Relaxed surfaces of HgZn3Te4 (Pmn21)

Miller indices refer to the conventional cell with roughly a = 8.9 Å, b = 7.7 Å, c = 7.3 Å. A slab's termination, or an adsorbate's site, needn't be the most stable one. Unless it was free, the lattice is the bulk crystal's, which may come from another functional.

A (112) slab (8 Hg, 32 Te and 24 Zn atoms), relaxed in r2SCAN+rVV10 with the first 31 atoms held:
64
Lattice="11.5342 0 0 -1.663 13.4904 0 0 0 28.4192" pbc="T T F"
Zn 4.933 2.015 11.441
Te 2.55 10.575 11.419
Hg 0.822 8.356 11.646
Te -0.044 3.429 11.682
Hg 0.815 0.79 12.162
Te 9.769 9.305 12.23
Te 7.435 2.045 12.303
Zn 8.237 7.177 12.439
Te 5.736 7.941 12.838
Zn 6.562 13.097 12.959
Zn 4.085 5.923 13.214
Te 3.401 0.908 13.271
Zn 2.487 11.918 13.687
Te 1.681 6.784 13.819
Zn 0.01 4.757 13.964
Te 8.957 13.118 14.067
Te 9.149 5.747 14.461
Zn 9.869 10.677 14.484
Hg 7.42 3.527 14.688
Te 4.891 12.091 14.724
Hg 5.75 9.452 15.205
Te 4.834 4.476 15.272
Te 0.836 10.707 15.345
Zn 3.301 2.348 15.481
Te 0.8 3.113 15.88
Zn 1.626 8.268 16.001
Zn 10.684 1.094 16.257
Te 8.337 9.57 16.313
Zn 9.085 7.089 16.729
Te 8.279 1.955 16.861
Zn 4.946 13.419 17.006
Te 1.59 3.345 7.543
Te 9.137 9.29 7.706
Te 9.197 2.307 8.175
Zn 0.1 1.53 8.536
Zn 3.597 2.802 8.914
Zn 9.97 7.277 9.023
Te 5.026 0.672 9.057
Hg 7.992 0.202 9.244
Te 1.03 7.068 9.205
Te -0.898 12.795 9.741
Zn 9.213 10.399 9.91
Zn 1.543 4.665 9.966
Zn 1.638 12.522 9.951
Te 8.118 5.859 10.177
Zn 9.059 3.506 10.63
Te 6.847 11.552 10.791
Te 4.158 4.506 10.869
Zn 5.004 9.917 11.41
Te 3.987 8.466 17.148
Hg 0.328 12.488 17.327
Te 4.19 0.899 17.545
Zn 4.914 6.053 17.509
Hg 1.207 5.113 17.814
Te -0.107 7.497 17.845
Zn 7.992 11.484 17.999
Te 7.371 6.229 18.51
Te 9.638 13.357 18.577
Zn 7.644 3.739 18.664
Te 5.552 11.523 18.871
Zn 4.544 2.794 19.281
Te 3.391 5.014 19.485
Hg 7.245 0.34 20.157
Te 6.634 2.8 20.908

A (112) slab (12 Hg, 48 Te and 36 Zn atoms), relaxed in r2SCAN+rVV10 with the first 31 atoms held:
96
Lattice="11.5342 0 0 -1.663 13.4904 0 0 0 34.5037" pbc="T T F"
Te 9.149 5.747 14.461
Zn 9.869 10.677 14.484
Hg 7.42 3.527 14.688
Te 4.891 12.091 14.724
Hg 5.75 9.452 15.205
Te 4.834 4.476 15.272
Te 0.836 10.707 15.345
Zn 3.301 2.348 15.481
Te 0.8 3.113 15.88
Zn 1.626 8.268 16.001
Zn 10.684 1.094 16.257
Te 8.337 9.57 16.313
Zn 9.085 7.089 16.729
Te 8.279 1.955 16.861
Zn 4.946 13.419 17.006
Te 4.022 8.29 17.109
Te 4.213 0.918 17.503
Zn 4.933 5.848 17.526
Hg 0.822 12.19 17.73
Te -0.044 7.263 17.767
Hg 0.815 4.624 18.247
Te 9.769 13.138 18.315
Te 7.435 5.878 18.387
Zn 8.237 11.011 18.523
Te 5.736 11.775 18.922
Zn 8.225 3.44 19.043
Zn 4.085 9.756 19.299
Te 3.401 4.742 19.355
Zn 4.15 2.261 19.772
Te 1.681 10.617 19.903
Zn 0.01 8.591 20.048
Te 1.636 3.239 7.507
Te 9.159 9.365 7.717
Te 9.2 2.216 8.137
Zn 0.111 1.458 8.507
Zn 9.971 7.287 8.918
Zn 3.587 2.671 8.953
Te 1.04 6.999 9.063
Te 5.073 0.62 9.165
Hg 8.112 0.095 9.287
Te -0.907 12.781 9.781
Zn 1.588 4.61 9.874
Te 8.127 5.828 10.046
Zn 9.159 10.392 9.972
Zn 1.642 12.491 10.009
Zn 9.111 3.498 10.533
Te 4.196 4.518 10.818
Te 6.769 11.47 10.89
Zn 5.039 2.074 11.507
Zn 4.832 9.877 11.493
Te 2.365 10.487 11.467
Hg 0.611 7.98 11.551
Te -0.03 3.511 11.652
Hg 0.809 0.883 12.141
Te 7.556 2.087 12.281
Zn 8.291 7.063 12.306
Te 9.76 9.271 12.264
Te 5.738 7.871 12.84
Zn 6.605 13.131 13.012
Zn 4.04 5.837 13.162
Te 3.424 0.934 13.256
Zn 2.474 11.935 13.692
Te 1.687 6.759 13.828
Zn -0.002 4.752 13.977
Te 9.01 13.132 14.069
Te 10.617 3.51 20.201
Zn -0.032 1.04 20.539
Te 9.154 9.588 20.56
Hg 7.341 7.448 20.71
Te 6.57 2.344 20.753
Te 2.505 0.964 21.372
Te 4.799 8.364 21.426
Hg 5.609 13.093 21.406
Zn 3.333 6.188 21.573
Te 0.799 6.929 21.976
Zn 1.638 11.947 22.224
Te 8.326 13.371 22.328
Zn 10.663 4.928 22.47
Te 8.181 5.768 22.89
Zn 9.142 10.828 22.901
Zn 6.556 3.626 23.018
Hg 1.953 2.741 23.337
Te 3.947 12.226 23.401
Te 4.169 4.664 23.608
Zn 4.93 9.819 23.721
Zn 9.664 1.771 24.031
Hg 1.235 8.848 23.955
Te -0.096 11.239 24.047
Te -0.216 3.622 24.69
Zn 7.626 7.499 24.746
Te 7.399 10.007 24.661
Te 7.235 1.82 24.939
Zn 4.555 6.52 25.371
Te 3.397 8.737 25.651
Hg 7.261 4.127 26.21
Te 6.64 6.565 27.004

A (102) slab (8 Hg, 32 Te and 24 Zn atoms), relaxed in r2SCAN+rVV10 with the first 24 atoms held:
64
Lattice="7.5451 0 0 0 18.8721 0 0 0 26.9605" pbc="T T F"
Zn 1.3 1.363 11.417
Te 4.979 8.324 11.446
Hg 6.3 10.811 11.389
Te 2.566 17.939 11.519
Te 6.322 1.075 12.117
Zn 5.014 3.37 12.257
Te 1.397 10.433 12.305
Zn 2.531 12.816 12.261
Te 2.566 2.921 13.108
Hg 1.245 5.408 13.051
Zn 6.245 14.832 13.079
Te 4.979 12.536 13.182
Te 1.223 14.544 13.779
Zn 5.014 7.413 13.923
Zn 2.531 16.839 13.919
Te 6.148 5.03 13.967
Hg 6.3 0.005 14.713
Zn 1.3 9.429 14.741
Te 2.566 7.132 14.844
Te 4.979 16.39 14.77
Te 6.322 9.141 15.441
Zn 2.531 2.01 15.586
Zn 5.014 11.436 15.582
Te 1.397 18.499 15.63
Te 1.166 17.26 6.792
Te 6.33 7.741 7.106
Zn 2.527 0.251 7.776
Zn 5.026 9.704 7.912
Te 5.07 18.798 7.923
Te 2.458 9.615 8
Hg 5.961 2.326 8.704
Te 6.369 11.879 8.702
Zn 1.468 11.79 8.795
Te 1.323 2.339 8.915
Hg 1.224 16.658 9.394
Zn 6.255 7.036 9.505
Zn 2.471 4.533 9.59
Zn 5.059 13.888 9.615
Te 2.505 13.884 9.829
Te 5.024 4.594 9.89
Te 1.164 6.543 10.495
Zn 2.566 8.829 10.501
Zn 4.983 18.231 10.509
Te 6.262 15.892 10.681
Te 2.563 11.009 16.442
Hg 1.605 13.763 16.42
Te 4.978 1.735 16.526
Zn 6.059 4.192 16.476
Te 1.175 3.914 16.926
Te 6.262 13.237 17.089
Zn 2.646 6.206 17.352
Zn 4.969 15.628 17.351
Hg 6.369 7.915 18.017
Zn 1.325 17.409 18.092
Te 4.942 5.523 18.352
Zn 4.789 0.069 18.53
Zn 2.89 9.506 18.543
Te 2.656 15.172 18.472
Hg 1.747 2.171 18.821
Zn 5.687 11.582 18.808
Te 6.426 17.059 19.01
Te 1.352 7.58 19.161
Te 2.65 0.019 20.013
Te 4.964 9.639 20.077

A (113) slab (10 Hg, 40 Te and 30 Zn atoms), relaxed in r2SCAN+rVV10 with the first 30 atoms held:
80
Lattice="11.5342 0 0 3.2726 18.5696 0 0 0 25.0676" pbc="T T F"
Zn 11.544 1.696 10.654
Te 1.681 3.719 10.843
Te 5.772 12.601 10.782
Zn 6.562 10.088 11.029
Hg 7.42 0.365 11.167
Te 9.149 2.591 11.307
Zn 2.487 8.806 11.555
Te 13.272 11.321 11.55
Zn 6.574 17.642 11.757
Te 4.834 1.205 11.899
Zn 9.869 7.451 12.137
Te 8.957 9.928 12.126
Zn 13.956 16.277 12.316
Te 4.073 18.33 12.275
Hg 5.75 6.125 12.648
Te 4.891 8.807 12.606
Zn 9.881 15.004 12.864
Te 12.371 7.34 12.992
Te 11.552 17.027 13.053
Zn 1.626 4.827 13.239
Hg 5.757 13.673 13.377
Te 7.486 15.899 13.517
Zn 9.085 3.544 13.765
Te 8.337 6.06 13.76
Zn 13.173 12.38 13.967
Te 3.171 14.513 14.109
Zn 4.933 2.19 14.347
Te 4.022 4.666 14.336
Zn 9.021 11.016 14.526
Te 10.671 13.068 14.485
Te 8.234 3.509 6.875
Te 3.252 11.891 7.236
Te 4.012 2.063 7.494
Te 10.595 10.401 7.605
Zn 9.141 1.389 7.763
Zn 13.157 10.112 7.834
Te 11.67 1.108 8.039
Zn 8.214 18.517 8.334
Zn 9.002 8.604 8.517
Te 6.53 9.296 8.487
Te 10.769 17.929 8.464
Hg 3.646 17.159 8.831
Te 2.61 7.931 9.006
Zn 5.175 7.243 9.125
Zn 8.164 4.124 9.311
Te 6.576 16.675 9.259
Zn 11.464 15.702 9.479
Hg 12.306 5.978 9.566
Te 9.616 6.421 9.708
Zn 3.302 12.424 9.684
Zn 4.032 2.858 9.89
Zn 7.413 14.402 9.984
Te 13.911 15.053 9.965
Te 5.735 4.953 10.102
Hg 10.774 11.042 10.282
Te 9.883 13.927 10.434
Te 11.484 3.535 14.839
Hg 0.923 0.743 14.973
Te 7.442 1.954 15.092
Zn 4.611 9.565 15.158
Te 6.53 11.602 15.153
Zn 11.599 18.01 15.546
Hg 12.258 8.596 15.651
Te 2.461 10.807 15.871
Zn 7.448 17.107 15.949
Te 3.433 1.002 16.124
Zn 8.145 7.352 16.107
Zn 3.631 16.045 16.162
Zn 3.85 6.311 16.331
Te 9.708 9.421 16.434
Hg 10.378 14.868 16.382
Zn 6.198 13.617 16.509
Zn 11.358 5.24 16.796
Te 13.869 18.136 16.775
Te 5.705 7.966 16.911
Hg 8.059 3.724 16.965
Te 9.766 17.203 17.343
Te 1.7 6.72 17.63
Te 5.765 15.748 17.623
Te 9.169 5.771 18.139

A (113) slab (10 Hg, 40 Te and 30 Zn atoms), relaxed in r2SCAN+rVV10 with the first 30 atoms held:
80
Lattice="11.5342 0 0 3.2726 18.5696 0 0 0 25.1086" pbc="T T F"
Te 12.371 7.34 10.575
Te 11.552 17.027 10.637
Zn 1.626 4.827 10.823
Hg 5.757 13.673 10.961
Te 7.486 15.899 11.101
Zn 9.085 3.544 11.348
Te 8.337 6.06 11.344
Zn 13.173 12.38 11.55
Te 3.171 14.513 11.693
Zn 4.933 2.19 11.931
Te 4.022 4.666 11.919
Zn 9.021 11.016 12.11
Te 10.671 13.068 12.069
Hg 0.815 0.864 12.441
Te 11.49 3.545 12.4
Zn 4.946 9.743 12.658
Te 7.435 2.078 12.785
Te 6.616 11.766 12.847
Zn 11.497 18.135 13.033
Hg 12.356 8.412 13.171
Te 2.55 10.638 13.311
Te 3.401 0.798 13.554
Zn 7.422 16.852 13.558
Zn 8.237 7.119 13.76
Te 9.769 9.252 13.903
Zn 3.27 15.498 14.141
Te 13.893 17.975 14.129
Zn 4.085 5.754 14.32
Te 5.736 7.807 14.279
Te 9.827 16.854 14.61
Te 9.923 6.642 7.039
Te 2.771 15.368 7.281
Te 5.626 5.244 7.405
Zn 8.171 4.997 7.61
Te 9.988 14.498 7.726
Te 1.592 4.117 8.249
Zn 3.369 13.1 8.192
Zn 4.048 3.449 8.31
Te 5.932 12.704 8.305
Hg 9.725 12.027 8.498
Te 9.2 2.784 8.773
Zn 11.761 2.102 8.914
Te 13.038 11.475 9.041
Hg 7.555 0.703 9.344
Zn 6.416 10.445 9.289
Te 4.81 1.246 9.405
Zn 9.913 7.222 9.494
Zn 13.829 15.987 9.646
Zn 2.406 9.247 9.765
Te 8.907 9.794 9.758
Te 3.923 18.326 9.83
Zn 6.428 17.894 9.933
Hg 5.823 5.902 10.103
Te 4.854 8.661 10.242
Zn 9.899 14.949 10.232
Hg 10.846 13.899 14.778
Te 5.789 15.221 14.862
Zn 11.504 4.256 14.958
Te 1.623 6.379 15.001
Te 9.032 5.168 15.371
Zn 6.658 12.646 15.369
Hg 7.023 2.907 15.501
Zn 2.533 11.784 15.749
Te 13.34 14.286 15.917
Zn 3.217 2.012 15.963
Zn 10.449 0.999 16.142
Te 4.712 4.149 16.274
Zn 12.841 8.427 16.345
Zn 9.877 10.453 16.355
Te 8.95 12.875 16.536
Hg 6.161 9.381 16.559
Zn 9.68 18.444 16.612
Te 0.784 2.632 16.784
Hg 6.391 16.953 16.756
Zn 8.853 6.981 17.015
Te 4.847 11.711 17.016
Te 12.334 10.528 17.433
Te 8.303 1.354 17.49
Te 4.229 0.426 17.961
Te 8.42 9.049 18.212

A (112) slab (8 Hg, 32 Te and 24 Zn atoms), relaxed in r2SCAN+rVV10 with the first 24 atoms held:
64
Lattice="11.5342 0 0 -1.663 13.4904 0 0 0 25.9487" pbc="T T F"
Te 0.8 3.113 10.847
Zn 1.626 8.268 10.969
Zn 10.684 1.094 11.224
Te 8.337 9.57 11.28
Zn 9.085 7.089 11.697
Te 8.279 1.955 11.828
Zn 4.946 13.419 11.973
Te 4.022 8.29 12.076
Te 4.213 0.918 12.471
Zn 4.933 5.848 12.493
Te -0.044 7.263 12.734
Hg 0.822 12.19 12.698
Hg 0.815 4.624 13.214
Te 9.769 13.138 13.282
Te 7.435 5.878 13.355
Zn 8.237 11.011 13.491
Te 5.736 11.775 13.89
Zn 8.225 3.44 14.011
Te 3.401 4.742 14.323
Zn 4.085 9.756 14.267
Zn 4.15 2.261 14.739
Te 1.681 10.617 14.871
Zn 0.01 8.591 15.016
Te 10.62 3.462 15.119
Te 7.239 2.163 6.978
Te 9.843 9.394 6.957
Te 5.703 7.963 7.566
Zn 8.28 7.685 7.887
Te 3.68 1.155 7.993
Hg 1.137 0.456 8.25
Zn 7.911 0.185 8.296
Te 1.643 7.061 8.596
Zn 4.105 6.35 8.784
Te 8.699 12.982 9.128
Zn 9.797 10.411 9.245
Zn 2.465 12.416 9.244
Hg 7.504 3.266 9.443
Te 9.096 5.701 9.445
Zn 0.112 5.263 9.514
Te 4.942 11.97 9.746
Hg 5.84 9.107 10.067
Te 4.948 4.447 10.29
Te 0.768 10.756 10.287
Zn 3.354 2.372 10.402
Te 9.168 9.662 15.533
Zn 11.339 0.932 15.609
Te 6.567 2.379 15.791
Hg 7.743 7.246 15.801
Te 2.442 0.845 16.239
Te 4.906 8.155 16.206
Hg 5.935 13.052 16.4
Zn 3.071 6.182 16.545
Zn 10.502 5.381 16.849
Te 0.755 7.172 17.135
Zn 1.597 11.889 17.281
Zn 6.431 4.32 17.483
Te 10.022 0.039 17.633
Zn 4.376 10.148 17.563
Zn 9.711 11.326 17.556
Hg 3.091 2.818 17.86
Te 8.343 5.886 18.168
Te 3.985 12.406 18.389
Te 4.226 5.025 18.724
Te 0.105 10.934 19.071

A (012) slab (8 Hg, 32 Te and 24 Zn atoms), relaxed in r2SCAN+rVV10 with the first 24 atoms held:
64
Lattice="8.7241 0 0 0 16.7162 0 0 0 26.7034" pbc="T T F"
Te 2.084 3.373 11.256
Te 6.64 3.373 11.256
Zn 2.176 0.751 11.444
Zn 6.548 0.751 11.444
Hg 0 7.93 11.959
Zn 4.362 7.992 11.963
Te 2.278 9.552 12.294
Te 6.446 9.552 12.294
Te 0 16.606 12.679
Te 4.362 0.135 12.789
Hg 4.362 14.04 13.03
Zn 0 14.003 13.081
Zn 2.186 4.539 13.622
Zn 6.538 4.539 13.622
Te 4.362 6.041 13.732
Te 0 5.971 13.99
Te 2.084 13.278 14.502
Te 6.64 13.278 14.502
Zn 2.176 10.656 14.69
Zn 6.548 10.656 14.69
Hg 0 1.119 15.205
Zn 4.362 1.181 15.209
Te 2.278 2.741 15.54
Te 6.446 2.741 15.54
Te 4.362 3.201 7.055
Te 0 3.18 7.31
Zn 2.225 1.975 7.746
Zn 6.499 1.975 7.746
Te 2.133 10.417 7.754
Te 6.591 10.417 7.754
Zn 2.145 8.145 8.724
Zn 6.579 8.145 8.724
Te 2.259 16.391 8.97
Te 6.465 16.391 8.97
Te 0 6.75 9.388
Hg 0 14.799 9.402
Zn 4.362 14.984 9.399
Te 4.362 6.962 9.525
Zn 0 4.117 9.794
Hg 4.362 4.141 9.751
Zn 2.198 11.149 10.16
Zn 6.527 11.149 10.16
Te 4.362 12.746 10.556
Te 0 12.559 10.884
Te 0 9.718 15.847
Te 4.362 9.942 15.976
Hg 4.362 6.91 16.43
Zn 0 7.03 16.424
Te 4.362 15.79 16.868
Zn 2.212 14.187 16.975
Zn 6.512 14.187 16.975
Te 0 15.709 17.132
Te 2.066 6.634 17.929
Te 6.658 6.634 17.929
Zn 2.169 4.049 17.966
Zn 6.555 4.049 17.966
Hg 0 11.441 17.975
Zn 4.362 11.539 17.953
Zn 0 1.053 18.49
Hg 4.362 1.083 18.607
Te 2.283 12.628 19.033
Te 6.441 12.628 19.033
Te 0 3.291 19.412
Te 4.362 3.532 19.489

A (212) slab (8 Hg, 32 Te and 24 Zn atoms), relaxed in r2SCAN+rVV10 with the first 32 atoms held:
64
Lattice="11.3061 0 0 -4.5744 16.0781 0 0 0 25.652" pbc="T T F"
Zn 6.242 3.279 10.745
Zn 7.929 7.349 10.713
Zn -1.706 11.315 10.739
Hg 0.008 15.328 10.71
Te 1.794 7.478 11.288
Te 3.267 11.518 11.39
Te 5.03 15.735 11.375
Te 0.05 3.521 11.505
Zn 0.589 0.948 11.602
Zn 2.276 4.908 11.61
Zn 3.947 8.985 11.596
Hg 5.661 12.991 11.569
Te 7.447 5.182 12.132
Te -2.386 9.253 12.223
Te 5.703 1.256 12.338
Te -0.623 13.112 12.34
Zn 7.929 0.267 13.317
Zn 9.6 4.234 13.343
Hg 0.008 8.247 13.314
Zn 1.668 12.275 13.349
Te 1.794 0.396 13.892
Te 3.267 4.436 13.994
Te 5.03 8.653 13.979
Te 6.782 12.518 14.109
Zn 3.947 1.904 14.2
Hg 5.661 5.909 14.173
Zn 7.321 9.945 14.206
Zn -2.299 13.905 14.214
Te 2.873 14.179 14.736
Te 8.92 2.171 14.827
Te -0.623 6.031 14.944
Te 1.129 10.253 14.942
Te 4.982 14.579 7.011
Te 4.066 11.922 7.208
Zn 7.024 14.496 8.466
Te 1.448 14.652 8.518
Te 7.648 2.418 8.607
Te -1.831 6.831 8.621
Te -0.075 10.709 8.712
Zn 5.648 10.606 8.805
Zn 2.071 12.186 9.106
Zn 3.62 15.965 9.106
Zn 2.85 2.381 9.277
Hg 9.588 4.183 9.38
Te 1.994 0.072 9.507
Zn 0.077 8.292 9.519
Te 5.559 8.218 9.648
Te 7.499 12.241 9.553
Te 4.057 4.464 9.662
Zn 1.993 5.908 15.748
Zn 5.018 13.243 15.949
Zn 6.882 3.047 16.058
Zn 3.391 9.229 16.092
Hg 6.227 15.561 16.082
Zn 8.588 6.647 16.222
Zn -0.83 11.282 16.165
Hg 0.7 15.156 16.163
Te -2.605 9.306 16.515
Te 4.78 1.709 16.709
Te -1.54 13.598 16.779
Te 6.498 5.48 16.893
Hg 6.44 10.302 17.454
Te 2.694 7.339 17.646
Te 4.107 11.457 17.635
